Trigonal K4BeBi2 from first principles

K4BeBi2 was built from Cs4BeAs2 (R-3m; itself a constructed crystal) by replacing As by Bi, then replacing Cs by K.

Method
Our DFT code relaxed the cell in HSE06, with our DFT code's soft PAW datasets, plane waves to 420 eV, Gaussian smearing of 0.02 eV. A copy was also relaxed with r2SCAN (our DFT code), r2SCAN+SOC (our DFT code) and the machine-learned potential PET-OMat-S.

Computing times, on virtual CPUs of a shared Intel Xeon server
Method | k-points | One run
HSE06 (our DFT code) | 5×5×5 | 84 s on 4 CPUs
r2SCAN (our DFT code) | 5×5×5 | 98 s on 1 CPU
r2SCAN+SOC (our DFT code) | 5×5×5 | 87 s on 2 CPUs
PET-OMat-S | n/a | under 1 s on 1 CPU
One run is the wall time to compute the 7-atom cell from scratch, at fixed geometry with those k-points, plus any analysis of its bands, orbitals and charges, which differs between methods.

Structure
The crystal is trigonal (R-3m). Its primitive cell in POSCAR format:
K4BeBi2
1.0
-6.0499 0 0
3.0249 -5.2393 0
3.0249 1.7464 9.4493
Be Bi K
1 2 4
Direct
0 0 0
0.1649 0.0824 0.2473
0.8351 0.9176 0.7527
0.4185 0.2093 0.6278
0.5815 0.7907 0.3722
0.7472 0.3736 0.1208
0.2528 0.6264 0.8792

Properties
Property | Method and value
Band gap (eV) | HSE06 gives 1.04, r2SCAN gives 0.96, r2SCAN+SOC gives 0.52
Formation energy (eV/atom) | HSE06 gives −0.335, r2SCAN gives −0.401, r2SCAN+SOC gives −0.385, PET-OMat-S gives −0.249
Volume per atom (Å³) | HSE06 gives 42.79, r2SCAN gives 42.49, r2SCAN+SOC gives 42.41, PET-OMat-S gives 43.43
Bulk modulus (GPa) | PET-OMat-S gives 12
Harmonic-mean electron mass (m_e) | r2SCAN gives 0.227, r2SCAN+SOC gives 0.221
Harmonic-mean hole mass (m_e) | r2SCAN+SOC gives 1.25
Shear modulus (GPa) | PET-OMat-S gives 4
Debye temperature from elasticity (K) | PET-OMat-S gives 102

In HSE06 the gap is direct. HLE16 in the program VASP disagrees on the band gap, giving 1.63 eV.

Stability
At 0 K, HSE06 finds no imaginary vibration at the zone centre.